Relaxed crystal structures

Ca2(O2)F2 (P-3m1), relaxed in r2SCAN:
{"group": "P-3m1", "cell": {"a": 3.721, "c": 6.825}, "sites": [["Ca", "2d", "1/3", "2/3", 0.26], ["O", "2c", 0, 0, 0.1088], ["F", "2d", "1/3", "2/3", 0.6122]]}

SiOS (I212121), relaxed in r2SCAN:
{"group": "I2_12_12_1", "cell": {"a": 4.758, "b": 5.677, "c": 8.215}, "sites": [["Si", "4c", 0, 0.25, 0.3872], ["S", "4a", 0.2296, 0, 0.25], ["O", "4b", 0.25, 0.6393, 0]]}

PON (Ima2), relaxed in r2SCAN:
{"group": "Ima2", "cell": {"a": 5.274, "b": 6.675, "c": 4.535}, "sites": [["P", "4b", 0.25, 0.1088, 0.08], ["N", "4a", 0, 0, 0.0047], ["O", "4b", 0.25, 0.1781, 0.4168]]}
